Relaxed structures from a DFT study of interstitial H at the Si core of the basal 30° Shockley partial in SiC (P63mc)

They can include metastable forms and reference structures, such as a clean host or a free molecule. Learned potentials proposed many of the starting structures, and made any amorphous part.

The defect in the perfect supercell (C448HSi448, net moment 1 μB), relaxed in r2SCAN:
897
Lattice="18.6574 -20.1532 -1.5388 18.6574 20.1532 1.5388 0 0 12.3107" pbc="T T T"
Si 17.751 -17.547 0.034
C 17.758 -15.673 0.02
Si 15.985 -15.085 0.006
Si 21.333 -15.085 0.005
C 15.986 -13.203 0
C 21.327 -13.203 0.006
Si 14.212 -12.583 0
Si 19.548 -12.576 0.002
Si 24.877 -12.593 0
C 14.213 -10.691 0
C 19.548 -10.685 0.001
C 24.877 -10.698 0
Si 10.662 -10.076 0
Si 15.991 -10.068 0
Si 21.325 -10.067 0.001
Si 26.654 -10.076 0
C 10.662 -8.188 0
C 15.992 -8.18 0
C 21.325 -8.18 0
C 26.655 -8.188 0
Si 7.11 -7.562 0
Si 12.438 -7.554 0
Si 17.769 -7.55 0
Si 23.102 -7.552 0
Si 28.432 -7.559 0
C 7.11 -5.667 0
C 12.438 -5.66 0
C 17.77 -5.657 0
C 23.102 -5.659 0
C 28.433 -5.664 0
Si 5.333 -5.047 0
Si 10.661 -5.039 0
Si 15.992 -5.035 0
Si 21.325 -5.035 0
Si 26.656 -5.038 0
Si 31.986 -5.045 0
C 5.333 -3.156 0
C 10.661 -3.15 0
C 31.987 -3.155 0
C 15.992 -3.147 0
C 21.325 -3.147 0
C 26.657 -3.15 0
Si 3.557 -2.535 0
Si 8.884 -2.52 0
Si 14.215 -2.518 0
Si 19.548 -2.517 0
Si 24.88 -2.518 0
Si 30.211 -2.521 0
C 35.497 -0.697 0
C 3.551 -0.635 0
C 8.883 -0.625 0
C 14.215 -0.624 0
C 19.548 -0.624 0
C 24.88 -0.624 0
C 30.214 -0.625 0
Si 5.33 -0.003 0
Si 10.66 -0.001 0
Si 15.992 -0.001 0
Si 21.325 -0.001 0
Si 26.657 -0.001 0
Si 31.992 0 0
C 18.657 -18.261 1.527
Si 20.433 -17.625 1.536
C 15.103 -15.735 1.539
C 20.433 -15.726 1.535
Si 18.658 -15.084 1.549
C 13.327 -13.223 1.539
C 18.662 -13.203 1.544
C 23.989 -13.222 1.54
Si 16.881 -12.583 1.54
Si 22.214 -12.582 1.543
C 11.55 -10.699 1.539
C 16.881 -10.69 1.54
C 22.214 -10.69 1.541
Si 13.326 -10.072 1.54
Si 18.659 -10.067 1.54
Si 23.991 -10.072 1.539
C 7.997 -8.191 1.539
C 13.327 -8.184 1.54
C 18.658 -8.18 1.539
C 23.991 -8.184 1.539
C 29.32 -8.191 1.539
Si 9.774 -7.558 1.539
Si 15.104 -7.552 1.539
Si 20.436 -7.551 1.539
Si 25.767 -7.555 1.539
C 9.774 -5.663 1.539
C 15.104 -5.658 1.539
C 20.436 -5.657 1.539
C 25.768 -5.661 1.539
C 31.097 -5.667 1.539
Si 7.997 -5.041 1.539
Si 13.326 -5.037 1.539
Si 18.658 -5.035 1.539
Si 23.991 -5.036 1.539
Si 29.321 -5.041 1.539
C 7.996 -3.152 1.539
C 29.322 -3.151 1.539
C 13.326 -3.149 1.539
C 18.659 -3.147 1.539
C 23.991 -3.148 1.539
Si 6.22 -2.522 1.539
Si 11.549 -2.519 1.539
Si 16.881 -2.517 1.539
Si 22.214 -2.517 1.539
Si 27.545 -2.519 1.539
Si 32.873 -2.525 1.54
C 6.217 -0.626 1.538
C 11.549 -0.624 1.539
C 16.881 -0.624 1.539
C 22.214 -0.624 1.539
C 27.547 -0.625 1.539
C 32.88 -0.627 1.54
Si 2.666 -0.003 1.534
Si 7.995 -0.001 1.538
Si 13.326 -0.001 1.539
Si 18.659 -0.001 1.539
Si 23.991 -0.001 1.539
Si 29.324 -0.001 1.538
Si 34.656 -0.003 1.542
C 2.655 1.892 1.532
C 7.994 1.888 1.539
C 13.326 1.887 1.539
C 18.659 1.887 1.539
C 23.991 1.887 1.539
C 29.323 1.888 1.538
C 34.663 1.892 1.534
Si 4.44 2.522 1.539
Si 9.771 2.518 1.539
Si 15.103 2.517 1.539
Si 20.436 2.517 1.539
Si 25.768 2.518 1.539
Si 31.1 2.521 1.538
C 4.443 4.418 1.541
C 9.772 4.413 1.539
C 15.103 4.411 1.539
C 20.436 4.41 1.539
C 25.768 4.412 1.539
C 31.099 4.416 1.538
Si 7.995 5.038 1.539
Si 13.326 5.034 1.539
Si 18.658 5.033 1.539
Si 23.991 5.035 1.539
Si 29.321 5.038 1.539
C 7.996 6.927 1.539
C 13.326 6.922 1.539
C 18.658 6.92 1.539
C 23.99 6.922 1.539
C 29.32 6.927 1.539
Si 16.881 7.55 1.539
Si 11.55 7.554 1.539
Si 22.213 7.551 1.539
Si 27.543 7.556 1.539
C 11.55 9.449 1.539
C 16.881 9.443 1.539
C 22.213 9.445 1.539
C 27.543 9.451 1.539
Si 13.327 10.07 1.539
Si 18.659 10.063 1.539
Si 23.99 10.069 1.539
C 13.326 11.958 1.539
C 18.659 11.95 1.539
C 23.991 11.956 1.539
Si 15.103 12.584 1.539
Si 20.436 12.579 1.539
C 15.104 14.478 1.539
C 20.437 14.472 1.539
Si 18.658 15.08 1.538
C 18.658 16.986 1.539
Si 16.84 17.566 1.539
Si 18.659 19.643 1.539
C 0.911 -0.697 1.577
Si 17.772 -17.63 3.077
C 17.772 -15.734 3.079
Si 15.994 -15.11 3.077
Si 21.324 -15.108 3.077
C 15.994 -13.221 3.077
C 21.325 -13.218 3.079
Si 14.216 -12.592 3.078
Si 19.55 -12.581 3.081
Si 24.878 -12.593 3.078
C 14.216 -10.697 3.078
C 19.549 -10.688 3.08
C 24.878 -10.698 3.078
Si 10.662 -10.077 3.078
Si 15.992 -10.07 3.078
Si 21.325 -10.068 3.079
Si 26.655 -10.076 3.078
C 10.662 -8.188 3.078
C 15.992 -8.182 3.078
C 21.324 -8.181 3.078
C 26.655 -8.188 3.078
Si 7.109 -7.561 3.078
Si 12.438 -7.555 3.078
Si 17.769 -7.55 3.078
Si 23.102 -7.553 3.078
Si 28.432 -7.559 3.078
C 7.109 -5.666 3.078
C 12.438 -5.661 3.078
C 17.769 -5.657 3.078
C 23.102 -5.659 3.078
C 28.432 -5.664 3.078
Si 5.333 -5.045 3.078
Si 10.661 -5.038 3.078
Si 15.992 -5.035 3.078
Si 21.325 -5.035 3.078
Si 26.656 -5.038 3.078
Si 31.985 -5.045 3.079
C 5.332 -3.155 3.078
C 31.985 -3.155 3.079
C 10.661 -3.15 3.078
C 15.992 -3.147 3.078
C 21.325 -3.147 3.078
C 26.656 -3.15 3.078
Si 3.556 -2.525 3.078
Si 8.884 -2.52 3.078
Si 14.215 -2.518 3.078
Si 19.548 -2.517 3.078
Si 24.88 -2.518 3.078
Si 30.209 -2.521 3.078
C 3.552 -0.626 3.074
C 8.883 -0.625 3.078
C 14.215 -0.624 3.078
C 19.548 -0.624 3.078
C 24.88 -0.624 3.078
C 30.212 -0.626 3.077
C 35.541 -0.635 3.076
Si 5.329 -0.001 3.077
Si 10.66 -0.001 3.078
Si 15.992 -0.001 3.078
Si 21.325 -0.001 3.078
Si 26.658 -0.001 3.077
Si 31.988 -0.002 3.078
C 5.328 1.888 3.077
C 10.66 1.887 3.078
C 15.992 1.887 3.078
C 21.325 1.887 3.078
C 26.657 1.887 3.078
C 31.989 1.888 3.076
Si 7.106 2.52 3.077
Si 12.437 2.517 3.078
Si 17.77 2.517 3.078
Si 23.102 2.517 3.078
Si 28.434 2.519 3.077
Si 33.764 2.522 3.076
C 7.108 4.415 3.078
C 12.437 4.412 3.078
C 17.769 4.41 3.078
C 23.102 4.411 3.078
C 28.433 4.413 3.078
Si 5.332 5.041 3.079
Si 10.661 5.036 3.078
Si 15.992 5.033 3.078
Si 21.325 5.033 3.078
Si 26.656 5.036 3.078
Si 31.984 5.041 3.078
C 10.661 6.924 3.078
C 15.992 6.921 3.078
C 21.325 6.921 3.078
C 26.656 6.924 3.078
Si 19.547 7.55 3.078
Si 8.885 7.557 3.078
Si 14.215 7.552 3.078
Si 24.879 7.553 3.078
Si 30.208 7.559 3.078
C 14.215 9.446 3.078
C 19.548 9.443 3.078
C 24.878 9.448 3.078
C 8.885 9.452 3.078
Si 10.662 10.074 3.078
Si 15.992 10.066 3.078
Si 21.325 10.067 3.078
Si 26.655 10.073 3.078
C 15.992 11.954 3.078
C 21.325 11.954 3.079
Si 12.439 12.591 3.078
Si 17.77 12.579 3.078
Si 23.104 12.584 3.078
C 17.769 14.471 3.079
C 23.107 14.476 3.078
Si 15.99 15.089 3.085
Si 21.332 15.09 3.077
C 15.986 16.973 3.09
C 21.338 16.973 3.078
Si 19.568 17.566 3.114
C 18.659 -18.264 4.616
Si 20.435 -17.63 4.616
C 15.107 -15.737 4.616
C 20.435 -15.734 4.616
Si 18.66 -15.108 4.616
C 13.329 -13.225 4.617
C 18.66 -13.218 4.616
C 23.99 -13.223 4.616
Si 16.882 -12.589 4.617
Si 22.214 -12.589 4.616
C 11.551 -10.7 4.617
C 16.882 -10.694 4.617
C 22.214 -10.694 4.616
Si 13.327 -10.074 4.617
Si 18.659 -10.067 4.617
Si 23.99 -10.073 4.616
C 7.997 -8.19 4.617
C 13.327 -8.185 4.617
C 18.658 -8.18 4.617
C 23.99 -8.185 4.616
C 29.319 -8.191 4.616
Si 9.773 -7.558 4.617
Si 15.103 -7.553 4.617
Si 20.435 -7.55 4.617
Si 25.767 -7.556 4.616
C 9.773 -5.663 4.617
C 15.104 -5.659 4.617
C 20.435 -5.657 4.616
C 25.767 -5.661 4.616
C 31.096 -5.667 4.617
Si 7.996 -5.04 4.617
Si 13.326 -5.037 4.617
Si 18.658 -5.035 4.617
Si 23.991 -5.036 4.616
Si 29.32 -5.041 4.617
C 7.996 -3.151 4.617
C 29.321 -3.152 4.617
C 13.326 -3.149 4.617
C 18.659 -3.147 4.617
C 23.991 -3.148 4.616
Si 6.219 -2.521 4.617
Si 11.549 -2.519 4.617
Si 16.881 -2.517 4.617
Si 22.214 -2.518 4.616
Si 27.545 -2.519 4.616
Si 32.874 -2.523 4.617
C 0.885 -0.627 4.614
C 6.216 -0.626 4.616
C 11.549 -0.624 4.617
C 16.881 -0.624 4.617
C 22.214 -0.624 4.616
C 27.546 -0.625 4.616
C 32.876 -0.627 4.616
Si 2.662 0 4.613
Si 7.994 -0.001 4.617
Si 13.326 -0.001 4.617
Si 18.659 -0.001 4.616
Si 23.991 -0.001 4.616
Si 29.323 -0.001 4.616
Si 34.651 -0.003 4.616
C 2.663 1.891 4.614
C 7.994 1.888 4.616
C 13.326 1.887 4.617
C 18.659 1.887 4.617
C 23.991 1.887 4.616
C 29.323 1.887 4.616
C 34.653 1.888 4.615
Si 4.44 2.522 4.616
Si 9.771 2.518 4.616
Si 15.103 2.517 4.617
Si 20.436 2.517 4.616
Si 25.768 2.518 4.616
Si 31.099 2.52 4.616
C 4.442 4.417 4.616
C 9.772 4.413 4.617
C 15.103 4.411 4.617
C 20.436 4.411 4.616
C 25.768 4.412 4.616
C 31.098 4.415 4.617
Si 7.996 5.038 4.617
Si 13.326 5.034 4.617
Si 18.658 5.033 4.617
Si 23.991 5.034 4.616
Si 29.321 5.038 4.617
C 7.997 6.927 4.617
C 13.326 6.922 4.617
C 18.658 6.92 4.617
C 23.99 6.922 4.617
C 29.32 6.926 4.617
Si 11.55 7.554 4.617
Si 16.881 7.55 4.617
Si 22.213 7.551 4.617
Si 27.544 7.556 4.617
C 11.55 9.449 4.617
C 16.881 9.444 4.617
C 22.214 9.445 4.617
C 27.543 9.451 4.617
Si 13.326 10.07 4.617
Si 18.659 10.065 4.617
Si 23.99 10.07 4.617
C 13.326 11.957 4.617
C 18.659 11.953 4.618
C 23.99 11.958 4.618
Si 15.103 12.583 4.619
Si 20.436 12.583 4.618
C 15.101 14.476 4.621
C 20.436 14.477 4.617
Si 18.654 15.089 4.622
C 18.651 16.972 4.629
Si 16.88 17.617 4.618
Si 18.654 20.15 4.615
Si 17.772 -17.63 6.156
C 17.772 -15.733 6.154
Si 15.994 -15.11 6.156
Si 21.324 -15.108 6.155
C 15.994 -13.221 6.156
C 21.325 -13.218 6.154
Si 14.216 -12.592 6.155
Si 19.55 -12.581 6.152
Si 24.878 -12.593 6.155
C 14.216 -10.697 6.155
C 19.549 -10.688 6.153
C 24.878 -10.698 6.155
Si 10.662 -10.077 6.155
Si 15.993 -10.07 6.155
Si 21.325 -10.068 6.154
Si 26.655 -10.076 6.155
C 10.662 -8.188 6.155
C 15.992 -8.182 6.155
C 21.324 -8.181 6.155
C 26.655 -8.188 6.155
Si 7.109 -7.56 6.155
Si 12.438 -7.555 6.155
Si 17.769 -7.55 6.155
Si 23.102 -7.553 6.155
Si 28.432 -7.559 6.155
C 7.108 -5.665 6.155
C 12.438 -5.66 6.155
C 17.769 -5.657 6.155
C 23.102 -5.659 6.155
C 28.432 -5.664 6.155
Si 5.331 -5.042 6.155
Si 10.661 -5.038 6.155
Si 15.992 -5.035 6.155
Si 21.325 -5.035 6.155
Si 26.655 -5.038 6.155
Si 31.984 -5.044 6.155
C 5.33 -3.152 6.155
C 31.985 -3.154 6.155
C 10.661 -3.15 6.155
C 15.992 -3.147 6.155
C 21.325 -3.147 6.155
C 26.656 -3.15 6.155
Si 3.553 -2.522 6.155
Si 8.884 -2.52 6.155
Si 14.215 -2.518 6.155
Si 19.548 -2.517 6.155
Si 24.879 -2.518 6.155
Si 30.209 -2.521 6.155
C 3.55 -0.625 6.155
C 8.883 -0.625 6.155
C 14.215 -0.624 6.155
C 19.548 -0.624 6.155
C 24.88 -0.624 6.155
C 30.211 -0.626 6.155
C 35.539 -0.628 6.155
Si 0 -0.002 6.155
Si 5.328 -0.001 6.155
Si 10.66 -0.001 6.155
Si 15.992 -0.001 6.155
Si 21.325 -0.001 6.155
Si 26.657 -0.001 6.155
Si 31.988 -0.002 6.155
C 5.328 1.888 6.155
C 10.66 1.887 6.155
C 15.992 1.887 6.155
C 21.325 1.887 6.155
C 26.657 1.887 6.155
C 31.988 1.888 6.155
Si 7.106 2.519 6.155
Si 12.437 2.517 6.155
Si 17.77 2.517 6.155
Si 23.102 2.517 6.155
Si 28.434 2.519 6.155
Si 33.764 2.52 6.155
C 7.107 4.414 6.155
C 12.438 4.412 6.155
C 17.769 4.41 6.155
C 23.102 4.411 6.155
C 28.433 4.413 6.155
Si 5.33 5.041 6.155
Si 10.661 5.036 6.155
Si 15.992 5.033 6.155
Si 21.325 5.033 6.155
Si 26.656 5.036 6.155
Si 31.986 5.04 6.155
C 10.661 6.924 6.155
C 15.992 6.921 6.155
C 21.325 6.921 6.155
C 26.655 6.924 6.155
Si 8.885 7.557 6.155
Si 14.215 7.552 6.155
Si 19.548 7.55 6.155
Si 24.879 7.554 6.155
Si 30.209 7.558 6.155
C 14.215 9.446 6.155
C 19.548 9.444 6.155
C 24.879 9.448 6.156
C 8.886 9.452 6.155
Si 10.662 10.074 6.155
Si 15.993 10.067 6.156
Si 21.325 10.068 6.155
Si 26.655 10.074 6.156
C 15.992 11.954 6.156
C 21.325 11.956 6.156
Si 12.439 12.591 6.155
Si 17.769 12.582 6.157
Si 23.101 12.59 6.155
C 17.767 14.474 6.16
C 23.1 14.485 6.155
Si 15.992 15.104 6.156
Si 21.323 15.107 6.155
C 15.992 16.995 6.157
C 21.322 16.998 6.155
Si 19.546 17.627 6.157
C 18.657 -18.261 7.706
Si 20.433 -17.625 7.697
C 15.103 -15.735 7.694
C 20.433 -15.726 7.697
Si 18.658 -15.084 7.684
C 13.327 -13.223 7.694
C 18.662 -13.203 7.688
C 23.989 -13.222 7.693
Si 16.881 -12.583 7.693
Si 22.214 -12.582 7.69
C 11.55 -10.699 7.694
C 16.881 -10.69 7.693
C 22.214 -10.69 7.692
Si 13.326 -10.072 7.694
Si 18.659 -10.067 7.693
Si 23.991 -10.072 7.693
C 7.997 -8.19 7.694
C 13.327 -8.184 7.693
C 18.658 -8.18 7.694
C 23.991 -8.184 7.694
C 29.319 -8.191 7.694
Si 9.774 -7.558 7.694
Si 15.104 -7.552 7.694
Si 20.436 -7.551 7.694
Si 25.767 -7.555 7.694
C 9.773 -5.663 7.694
C 15.104 -5.658 7.694
C 20.436 -5.657 7.694
C 25.767 -5.661 7.694
C 31.096 -5.667 7.694
Si 7.997 -5.04 7.694
Si 13.326 -5.037 7.694
Si 18.658 -5.035 7.694
Si 23.991 -5.036 7.694
Si 29.32 -5.041 7.694
C 7.996 -3.151 7.694
C 29.321 -3.152 7.694
C 13.326 -3.148 7.694
C 18.659 -3.147 7.694
C 23.991 -3.148 7.694
Si 6.219 -2.521 7.694
Si 11.549 -2.519 7.694
Si 16.881 -2.517 7.694
Si 22.214 -2.517 7.694
Si 27.545 -2.519 7.694
Si 32.874 -2.523 7.693
C 0.885 -0.627 7.696
C 6.216 -0.626 7.694
C 11.549 -0.624 7.694
C 16.881 -0.624 7.694
C 22.214 -0.624 7.694
C 27.546 -0.625 7.694
C 32.876 -0.627 7.694
Si 2.662 0 7.697
Si 7.994 -0.001 7.694
Si 13.326 -0.001 7.694
Si 18.659 -0.001 7.694
Si 23.991 -0.001 7.694
Si 29.323 -0.001 7.694
Si 34.651 -0.003 7.694
C 2.663 1.891 7.697
C 7.994 1.888 7.694
C 13.326 1.887 7.694
C 18.659 1.887 7.694
C 23.991 1.887 7.694
C 29.323 1.887 7.694
C 34.653 1.888 7.696
Si 4.44 2.522 7.694
Si 9.771 2.518 7.694
Si 15.103 2.517 7.694
Si 20.436 2.517 7.694
Si 25.768 2.518 7.694
Si 31.099 2.52 7.694
C 4.442 4.417 7.694
C 9.772 4.413 7.694
C 15.103 4.411 7.694
C 20.436 4.41 7.694
C 25.768 4.412 7.694
C 31.098 4.415 7.694
Si 7.996 5.038 7.694
Si 13.326 5.034 7.694
Si 18.658 5.033 7.694
Si 23.99 5.035 7.694
Si 29.321 5.038 7.694
C 7.997 6.927 7.694
C 13.326 6.922 7.694
C 18.659 6.92 7.694
C 23.99 6.923 7.694
C 29.32 6.926 7.694
Si 11.55 7.555 7.694
Si 16.881 7.55 7.694
Si 22.213 7.552 7.694
Si 27.544 7.556 7.694
C 11.55 9.449 7.694
C 16.882 9.444 7.694
C 22.213 9.446 7.694
C 27.543 9.451 7.694
Si 13.327 10.071 7.694
Si 18.66 10.065 7.694
Si 23.99 10.071 7.694
C 13.327 11.959 7.694
C 18.66 11.952 7.694
C 23.99 11.96 7.694
Si 15.104 12.587 7.694
Si 20.436 12.587 7.694
C 15.103 14.483 7.694
C 20.435 14.483 7.694
Si 18.657 15.103 7.694
C 18.657 16.995 7.694
Si 16.881 17.628 7.694
Si 17.751 -17.547 9.199
C 17.758 -15.673 9.212
Si 15.985 -15.085 9.227
Si 21.333 -15.085 9.228
C 15.986 -13.203 9.233
C 21.327 -13.203 9.227
Si 14.212 -12.583 9.233
Si 19.548 -12.577 9.231
Si 24.877 -12.593 9.233
C 14.213 -10.691 9.233
C 19.548 -10.685 9.232
C 24.877 -10.698 9.233
Si 10.662 -10.076 9.233
Si 15.991 -10.068 9.232
Si 21.325 -10.067 9.232
Si 26.654 -10.076 9.233
C 10.662 -8.188 9.233
C 15.992 -8.18 9.232
C 21.325 -8.18 9.233
C 26.655 -8.188 9.233
Si 7.109 -7.561 9.233
Si 12.438 -7.554 9.232
Si 17.769 -7.55 9.233
Si 23.102 -7.552 9.233
Si 28.432 -7.559 9.233
C 7.109 -5.666 9.232
C 12.438 -5.66 9.233
C 17.77 -5.657 9.233
C 23.102 -5.659 9.233
C 28.432 -5.664 9.233
Si 5.333 -5.045 9.232
Si 10.661 -5.038 9.233
Si 15.992 -5.035 9.233
Si 21.325 -5.035 9.233
Si 26.656 -5.038 9.233
Si 31.984 -5.045 9.232
C 5.332 -3.155 9.232
C 31.985 -3.155 9.232
C 10.661 -3.15 9.233
C 15.992 -3.147 9.233
C 21.325 -3.147 9.233
C 26.656 -3.15 9.233
Si 3.556 -2.525 9.232
Si 8.884 -2.52 9.233
Si 14.215 -2.518 9.233
Si 19.548 -2.517 9.233
Si 24.88 -2.518 9.233
Si 30.209 -2.521 9.232
C 3.552 -0.626 9.236
C 8.883 -0.625 9.233
C 14.215 -0.624 9.233
C 19.548 -0.624 9.233
C 24.88 -0.624 9.233
C 30.212 -0.626 9.233
C 35.541 -0.635 9.235
Si 5.329 -0.001 9.233
Si 10.66 -0.001 9.233
Si 15.992 -0.001 9.233
Si 21.325 -0.001 9.233
Si 26.658 -0.001 9.233
Si 31.988 -0.002 9.233
C 5.328 1.888 9.233
C 10.66 1.887 9.233
C 15.992 1.887 9.233
C 21.325 1.887 9.233
C 26.657 1.887 9.233
C 31.989 1.888 9.234
Si 7.106 2.52 9.233
Si 12.437 2.517 9.233
Si 17.77 2.517 9.233
Si 23.102 2.517 9.233
Si 28.434 2.519 9.233
Si 33.764 2.522 9.234
C 7.108 4.415 9.232
C 12.437 4.412 9.233
C 17.769 4.41 9.233
C 23.102 4.411 9.233
C 28.433 4.413 9.233
Si 5.332 5.041 9.232
Si 10.661 5.036 9.233
Si 15.992 5.033 9.233
Si 21.325 5.033 9.233
Si 26.656 5.036 9.233
Si 31.985 5.041 9.232
C 10.661 6.924 9.233
C 15.992 6.921 9.233
C 21.325 6.921 9.233
C 26.655 6.924 9.233
Si 8.885 7.557 9.233
Si 14.215 7.552 9.233
Si 19.548 7.55 9.233
Si 24.879 7.554 9.233
Si 30.208 7.559 9.232
C 14.215 9.446 9.233
C 19.548 9.444 9.233
C 24.879 9.448 9.232
C 8.885 9.452 9.233
Si 10.662 10.074 9.233
Si 15.993 10.067 9.232
Si 21.325 10.068 9.232
Si 26.655 10.074 9.233
C 15.992 11.954 9.232
C 21.325 11.956 9.232
Si 12.439 12.591 9.233
Si 17.769 12.582 9.231
Si 23.101 12.59 9.233
C 17.767 14.474 9.228
C 23.1 14.485 9.233
Si 15.992 15.104 9.232
Si 21.323 15.107 9.233
C 15.992 16.995 9.231
C 21.322 16.998 9.233
Si 19.546 17.627 9.231
C 0.911 -0.697 10.734
H 18.66 -19.027 10.772
C 18.658 -17.912 10.771
Si 20.474 -17.547 10.772
C 15.11 -15.727 10.772
C 20.459 -15.673 10.772
Si 18.659 -15.086 10.772
C 13.326 -13.221 10.772
C 18.659 -13.2 10.772
C 23.988 -13.222 10.772
Si 16.879 -12.577 10.772
Si 22.214 -12.583 10.772
C 11.55 -10.699 10.772
C 16.88 -10.686 10.772
C 22.213 -10.69 10.772
Si 13.325 -10.07 10.772
Si 18.658 -10.065 10.772
Si 23.99 -10.072 10.772
C 7.997 -8.191 10.771
C 13.326 -8.183 10.772
C 18.658 -8.178 10.772
C 23.99 -8.184 10.772
C 29.32 -8.191 10.772
Si 9.774 -7.558 10.772
Si 15.104 -7.552 10.772
Si 20.436 -7.55 10.772
Si 25.767 -7.555 10.772
C 9.774 -5.663 10.772
C 15.104 -5.658 10.772
C 20.436 -5.657 10.772
C 25.767 -5.661 10.772
C 31.097 -5.667 10.772
Si 7.997 -5.041 10.771
Si 13.326 -5.037 10.772
Si 18.658 -5.035 10.772
Si 23.991 -5.036 10.772
Si 29.321 -5.041 10.772
C 7.996 -3.152 10.772
C 29.322 -3.151 10.772
C 13.326 -3.149 10.772
C 18.659 -3.147 10.772
C 23.991 -3.148 10.772
Si 6.22 -2.522 10.771
Si 11.549 -2.519 10.772
Si 16.881 -2.517 10.772
Si 22.214 -2.518 10.772
Si 27.545 -2.519 10.772
Si 32.873 -2.525 10.77
C 6.217 -0.626 10.772
C 11.549 -0.625 10.772
C 16.881 -0.624 10.772
C 22.214 -0.624 10.772
C 27.547 -0.625 10.772
C 32.88 -0.627 10.77
Si 2.666 -0.003 10.776
Si 7.995 -0.001 10.772
Si 13.326 -0.001 10.772
Si 18.659 -0.001 10.772
Si 23.991 -0.001 10.772
Si 29.324 -0.001 10.772
Si 34.656 -0.003 10.769
C 2.655 1.892 10.779
C 7.994 1.888 10.772
C 13.326 1.887 10.772
C 18.659 1.887 10.772
C 23.991 1.887 10.772
C 29.323 1.888 10.772
C 34.663 1.892 10.777
Si 4.44 2.522 10.771
Si 9.771 2.518 10.772
Si 15.103 2.517 10.772
Si 20.436 2.517 10.772
Si 25.768 2.518 10.772
Si 31.1 2.521 10.773
C 4.443 4.418 10.769
C 9.772 4.413 10.772
C 15.103 4.411 10.772
C 20.436 4.411 10.772
C 25.768 4.412 10.772
C 31.099 4.416 10.772
Si 7.995 5.038 10.772
Si 13.326 5.034 10.772
Si 18.658 5.033 10.772
Si 23.991 5.035 10.772
Si 29.321 5.038 10.772
C 7.996 6.927 10.772
C 13.326 6.922 10.772
C 18.658 6.92 10.772
C 23.99 6.922 10.771
C 29.32 6.927 10.772
Si 11.55 7.554 10.772
Si 16.881 7.55 10.772
Si 22.213 7.552 10.771
Si 27.543 7.556 10.771
C 11.55 9.449 10.772
C 16.881 9.444 10.772
C 22.214 9.445 10.771
C 27.543 9.451 10.771
Si 13.326 10.069 10.772
Si 18.659 10.065 10.771
Si 23.99 10.07 10.771
C 13.326 11.957 10.771
C 18.659 11.953 10.77
C 23.991 11.958 10.77
Si 15.103 12.583 10.77
Si 20.436 12.583 10.77
C 15.101 14.475 10.767
C 20.436 14.477 10.771
Si 18.654 15.089 10.765
C 18.651 16.972 10.759
Si 16.88 17.617 10.77
Si 18.654 20.15 10.773
C 5.327 1.888 12.311
C 10.66 1.887 12.311
C 15.992 1.887 12.311
C 21.325 1.887 12.311
C 26.657 1.887 12.311
C 31.991 1.89 12.311
Si 7.106 2.519 12.311
Si 12.437 2.517 12.311
Si 17.77 2.517 12.311
Si 23.102 2.517 12.311
Si 28.434 2.519 12.311
Si 33.767 2.528 12.31
C 7.106 4.414 12.311
C 12.437 4.412 12.311
C 17.769 4.41 12.311
C 23.102 4.411 12.31
C 28.433 4.413 12.311
Si 5.33 5.042 12.31
Si 10.661 5.036 12.311
Si 15.992 5.033 12.311
Si 21.325 5.033 12.31
Si 26.656 5.036 12.311
Si 31.986 5.043 12.311
C 10.661 6.924 12.311
C 15.992 6.921 12.31
C 21.325 6.921 12.31
C 26.656 6.924 12.311
Si 19.547 7.55 12.31
Si 8.884 7.557 12.311
Si 14.215 7.552 12.311
Si 24.879 7.554 12.31
Si 30.207 7.56 12.311
C 14.215 9.446 12.31
C 19.548 9.443 12.31
C 24.879 9.448 12.31
C 8.885 9.452 12.311
Si 10.662 10.074 12.311
Si 15.992 10.066 12.311
Si 21.325 10.067 12.31
Si 26.655 10.074 12.31
C 15.992 11.954 12.31
C 21.326 11.954 12.309
Si 12.439 12.591 12.31
Si 17.77 12.579 12.31
Si 23.104 12.584 12.31
C 17.769 14.471 12.309
C 23.107 14.476 12.31
Si 15.99 15.089 12.303
Si 21.332 15.09 12.311
C 15.986 16.973 12.298
C 21.338 16.973 12.31
Si 19.568 17.566 12.274
